Relaxed surfaces of CrBO3 (R-3c)

Miller indices refer to the conventional cell with roughly a = 4.6 Å, c = 14.2 Å. A slab's termination, or an adsorbate's site, needn't be the most stable one. Unless it was free, the lattice is the bulk crystal's, which may come from another functional.

A (10-14) slab (8 B, 8 Cr and 24 O atoms), relaxed in r2SCAN:
40
Lattice="4.5828 0 0 0 7.11 0 0 0 23.8321" pbc="T T F"
O 0.759 2.582 7.185
O 3.824 6.137 7.185
O 3.227 3.504 7.837
O 1.356 7.059 7.837
B 0.041 3.474 7.89
B 4.541 7.029 7.89
Cr 2.237 1.744 8.017
Cr 2.346 5.299 8.017
O 3.891 0.828 8.739
O 0.692 4.383 8.739
O 1.604 1.994 9.816
O 2.978 5.549 9.816
Cr 4.569 1.1 10.57
B 2.298 2.894 10.603
O 3.668 2.888 10.579
Cr 0.014 4.655 10.57
O 0.914 6.443 10.579
B 2.285 6.449 10.603
O 2.976 0.218 11.394
O 1.607 3.773 11.394
O 0.684 1.389 12.438
O 3.899 4.944 12.438
B 4.576 2.268 13.229
B 0.007 5.823 13.229
Cr 2.277 0.507 13.262
O 3.206 2.274 13.254
Cr 2.305 4.062 13.262
O 1.377 5.829 13.254
O 0.687 3.168 14.016
O 3.896 6.723 14.016
O 1.6 0.779 15.093
O 2.983 4.334 15.093
Cr 0.055 3.418 15.815
Cr 4.528 6.973 15.815
B 2.25 1.688 15.942
B 2.332 5.243 15.942
O 3.648 1.658 15.995
O 0.935 5.213 15.995
O 1.533 2.58 16.646
O 3.05 6.135 16.646

A (10-14) slab with OH added as an adsorbate (16 B, 16 Cr, 1 H and 49 O atoms, net moment 1 μB), relaxed in r2SCAN with the first 40 atoms held:
82
Lattice="4.5828 7.11 0 -4.5828 7.11 0 0 0 23.8321" pbc="T T F"
O 0.759 2.582 5.935
O -0.759 6.137 5.935
O 3.824 6.137 5.935
O 0.759 9.692 5.935
O -1.356 3.504 6.587
B 0.041 3.474 6.64
B -0.041 7.029 6.64
O -3.227 7.059 6.587
O 1.356 7.059 6.587
O -1.356 10.614 6.587
B 0.041 10.584 6.64
B -0.041 14.139 6.64
Cr -2.237 5.299 6.767
Cr 2.346 5.299 6.767
Cr -2.346 8.854 6.767
Cr 2.237 8.854 6.767
O 0.692 4.383 7.489
O -0.692 7.938 7.489
O 3.891 7.938 7.489
O 0.692 11.493 7.489
O -1.604 5.549 8.566
O 2.978 5.549 8.566
O -2.978 9.104 8.566
O 1.604 9.104 8.566
Cr -0.014 1.1 9.32
O -0.914 2.888 9.329
Cr 0.014 4.655 9.32
O -3.668 6.443 9.329
O 0.914 6.443 9.329
Cr -0.014 8.21 9.32
O -0.914 9.998 9.329
Cr 0.014 11.765 9.32
B -2.298 6.449 9.353
B 2.285 6.449 9.353
B -2.285 10.004 9.353
B 2.298 10.004 9.353
O 1.607 3.773 10.144
O -1.607 7.328 10.144
O 2.976 7.328 10.144
O 1.607 10.883 10.144
O 0.69 1.378 11.186
O -0.682 4.958 11.198
O 0.686 8.496 11.183
O -0.683 12.056 11.185
O -1.375 2.267 12
B -0.004 2.258 11.969
Cr -2.27 4.062 11.993
Cr 2.303 4.062 12.001
O -3.202 5.828 12.002
B 0.001 5.843 12.007
O 1.379 5.83 12.004
Cr -2.282 7.608 12.023
Cr 2.269 7.61 12.01
O -1.374 9.383 12.001
B -0.005 9.374 11.976
B 0.011 12.933 11.975
O 0.692 3.158 12.757
O -0.665 6.74 12.807
O 3.895 6.717 12.768
O 0.692 10.278 12.755
O -1.583 4.339 13.813
O -1.592 11.435 13.83
O -2.982 7.888 13.853
O 1.584 7.881 13.854
Cr 0.054 3.404 14.547
B -2.245 5.239 14.636
Cr 0.062 10.53 14.551
Cr -0.048 14.083 14.556
O -0.935 1.642 14.734
O 0.944 5.191 14.719
B 2.339 5.215 14.679
B -2.327 8.802 14.696
B 2.249 8.814 14.673
O 0.948 12.334 14.715
Cr 0.002 6.983 14.764
O -0.934 8.787 14.758
O -1.533 6.152 15.338
O 1.583 9.771 15.334
O 1.525 2.583 15.393
O 3.058 6.094 15.415
O 0.729 7.323 16.311
H 1.561 6.806 16.398

A (10-14) slab with OH added as an adsorbate (16 B, 16 Cr, 1 H and 49 O atoms, net moment 1 μB), relaxed in r2SCAN with the first 40 atoms held:
82
Lattice="4.5828 7.11 0 -4.5828 7.11 0 0 0 23.8321" pbc="T T F"
O 0.759 2.582 5.935
O -0.759 6.137 5.935
O 3.824 6.137 5.935
O 0.759 9.692 5.935
O -1.356 3.504 6.587
B 0.041 3.474 6.64
B -0.041 7.029 6.64
O -3.227 7.059 6.587
O 1.356 7.059 6.587
O -1.356 10.614 6.587
B 0.041 10.584 6.64
B -0.041 14.139 6.64
Cr -2.237 5.299 6.767
Cr 2.346 5.299 6.767
Cr -2.346 8.854 6.767
Cr 2.237 8.854 6.767
O 0.692 4.383 7.489
O -0.692 7.938 7.489
O 3.891 7.938 7.489
O 0.692 11.493 7.489
O -1.604 5.549 8.566
O 2.978 5.549 8.566
O -2.978 9.104 8.566
O 1.604 9.104 8.566
Cr -0.014 1.1 9.32
O -0.914 2.888 9.329
Cr 0.014 4.655 9.32
O -3.668 6.443 9.329
O 0.914 6.443 9.329
Cr -0.014 8.21 9.32
O -0.914 9.998 9.329
Cr 0.014 11.765 9.32
B -2.298 6.449 9.353
B 2.285 6.449 9.353
B -2.285 10.004 9.353
B 2.298 10.004 9.353
O 1.607 3.773 10.144
O -1.607 7.328 10.144
O 2.976 7.328 10.144
O 1.607 10.883 10.144
O 0.681 1.383 11.192
O -0.683 4.947 11.18
O 0.693 8.507 11.192
O -0.684 12.048 11.191
O -1.372 2.271 12.009
B 0.004 2.272 11.999
Cr 2.297 4.048 12.022
Cr -2.272 4.074 12.015
O -3.21 5.832 12.013
B 0.018 5.814 11.966
O 1.383 5.827 11.986
Cr -2.32 7.62 12.006
Cr 2.29 7.614 11.996
O -1.373 9.384 11.998
B -0.002 9.384 11.985
B 0.005 12.927 11.983
O -0.677 6.74 12.741
O 0.701 3.152 12.789
O 3.895 6.707 12.785
O 0.692 10.271 12.794
O -1.573 4.367 13.767
O 1.566 7.838 13.828
O -3 7.874 13.857
O -1.602 11.452 13.86
Cr -0.1 7.023 14.501
Cr -0.054 3.459 14.636
Cr 0.053 10.545 14.588
Cr -0.026 14.033 14.587
O -0.971 1.604 14.746
O 0.909 5.282 14.701
B 2.31 5.262 14.687
B 2.229 8.71 14.706
B -2.378 8.828 14.683
O -0.961 8.799 14.687
O 1.018 12.251 14.943
B -2.098 5.011 14.971
O -1.481 6.331 15.266
O 1.504 2.588 15.409
O 3.048 6.129 15.404
O 1.454 9.536 15.445
O -1.405 4.18 16.039
H -2.019 3.431 16.223

A (10-14) slab (16 B, 16 Cr and 48 O atoms), relaxed in HSE06+D4 with the first 40 atoms held:
80
Lattice="4.5828 7.11 0 -4.5828 7.11 0 0 0 23.8321" pbc="T T F"
O 0.759 2.582 5.935
O -0.759 6.137 5.935
O 3.824 6.137 5.935
O 0.759 9.692 5.935
O -1.356 3.504 6.587
B 0.041 3.474 6.64
B -0.041 7.029 6.64
O -3.227 7.059 6.587
O 1.356 7.059 6.587
O -1.356 10.614 6.587
B 0.041 10.584 6.64
B -0.041 14.139 6.64
Cr -2.237 5.299 6.767
Cr 2.346 5.299 6.767
Cr -2.346 8.854 6.767
Cr 2.237 8.854 6.767
O 0.692 4.383 7.489
O -0.692 7.938 7.489
O 3.891 7.938 7.489
O 0.692 11.493 7.489
O -1.604 5.549 8.566
O 2.978 5.549 8.566
O -2.978 9.104 8.566
O 1.604 9.104 8.566
Cr -0.014 1.1 9.32
O -0.914 2.888 9.329
Cr 0.014 4.655 9.32
O -3.668 6.443 9.329
O 0.914 6.443 9.329
Cr -0.014 8.21 9.32
O -0.914 9.998 9.329
Cr 0.014 11.765 9.32
B -2.298 6.449 9.353
B 2.285 6.449 9.353
B -2.285 10.004 9.353
B 2.298 10.004 9.353
O 1.607 3.773 10.144
O -1.607 7.328 10.144
O 2.976 7.328 10.144
O 1.607 10.883 10.144
O 0.683 1.391 11.168
O -0.683 4.946 11.168
O 0.683 8.501 11.168
O -0.683 12.056 11.168
B -0.009 2.274 11.949
B 0.009 5.829 11.949
B -0.009 9.384 11.949
B 0.009 12.939 11.949
O -1.377 2.278 11.976
Cr -2.277 4.066 11.985
Cr 2.306 4.066 11.985
O -3.206 5.833 11.976
O 1.377 5.833 11.976
Cr -2.306 7.621 11.985
Cr 2.277 7.621 11.985
O -1.377 9.388 11.976
O 0.686 3.174 12.727
O -0.686 6.729 12.727
O 3.897 6.729 12.727
O 0.686 10.284 12.727
O -1.598 4.339 13.805
O -2.985 7.894 13.805
O 1.598 7.894 13.805
O -1.598 11.449 13.805
Cr 0.055 3.428 14.515
Cr -0.055 6.983 14.515
Cr 0.055 10.538 14.515
Cr -0.055 14.093 14.515
B -2.25 5.253 14.643
B 2.332 5.253 14.643
B -2.332 8.808 14.643
B 2.25 8.808 14.643
O -0.937 1.668 14.69
O 0.937 5.223 14.69
O -0.937 8.778 14.69
O 0.937 12.333 14.69
O 1.528 2.59 15.338
O -1.528 6.145 15.338
O 3.055 6.145 15.338
O 1.528 9.7 15.338

A (10-14) slab with OH added as an adsorbate (16 B, 16 Cr, 1 H and 49 O atoms, net moment 1 μB), relaxed in HSE06+D4 with the first 40 atoms held:
82
Lattice="4.5828 7.11 0 -4.5828 7.11 0 0 0 23.8321" pbc="T T F"
O 0.759 2.582 5.935
O -0.759 6.137 5.935
O 3.824 6.137 5.935
O 0.759 9.692 5.935
O -1.356 3.504 6.587
B 0.041 3.474 6.64
B -0.041 7.029 6.64
O -3.227 7.059 6.587
O 1.356 7.059 6.587
O -1.356 10.614 6.587
B 0.041 10.584 6.64
B -0.041 14.139 6.64
Cr -2.237 5.299 6.767
Cr 2.346 5.299 6.767
Cr -2.346 8.854 6.767
Cr 2.237 8.854 6.767
O 0.692 4.383 7.489
O -0.692 7.938 7.489
O 3.891 7.938 7.489
O 0.692 11.493 7.489
O -1.604 5.549 8.566
O 2.978 5.549 8.566
O -2.978 9.104 8.566
O 1.604 9.104 8.566
Cr -0.014 1.1 9.32
O -0.914 2.888 9.329
Cr 0.014 4.655 9.32
O -3.668 6.443 9.329
O 0.914 6.443 9.329
Cr -0.014 8.21 9.32
O -0.914 9.998 9.329
Cr 0.014 11.765 9.32
B -2.298 6.449 9.353
B 2.285 6.449 9.353
B -2.285 10.004 9.353
B 2.298 10.004 9.353
O 1.607 3.773 10.144
O -1.607 7.328 10.144
O 2.976 7.328 10.144
O 1.607 10.883 10.144
O 0.689 1.379 11.168
O -0.681 4.961 11.181
O 0.684 8.498 11.165
O -0.681 12.058 11.167
B -0.006 2.263 11.941
B -0.008 9.379 11.947
B 0.013 12.938 11.947
O -1.375 2.271 11.973
Cr -2.269 4.065 11.969
Cr 2.305 4.065 11.976
O -3.202 5.832 11.976
B 0.005 5.847 11.982
O 1.38 5.833 11.978
Cr -2.284 7.611 11.999
Cr 2.268 7.614 11.984
O -1.374 9.386 11.976
O 0.69 3.164 12.719
O 3.896 6.723 12.731
O 0.689 10.285 12.716
O -0.662 6.747 12.773
O -1.583 4.343 13.778
O -2.986 7.891 13.818
O 1.58 7.887 13.812
O -1.593 11.44 13.796
Cr 0.053 3.41 14.498
Cr 0.062 10.537 14.503
Cr -0.052 14.092 14.508
B -2.247 5.249 14.589
B 2.335 5.227 14.629
B 2.248 8.822 14.621
O -0.938 1.649 14.68
O 0.941 5.201 14.661
Cr -0.002 6.987 14.713
B -2.328 8.807 14.65
O -0.936 8.789 14.707
O 0.949 12.344 14.666
O 1.522 2.591 15.337
O -1.528 6.161 15.28
O 1.58 9.776 15.276
O 3.051 6.108 15.358
O 0.714 7.308 16.247
H 1.555 6.809 16.331
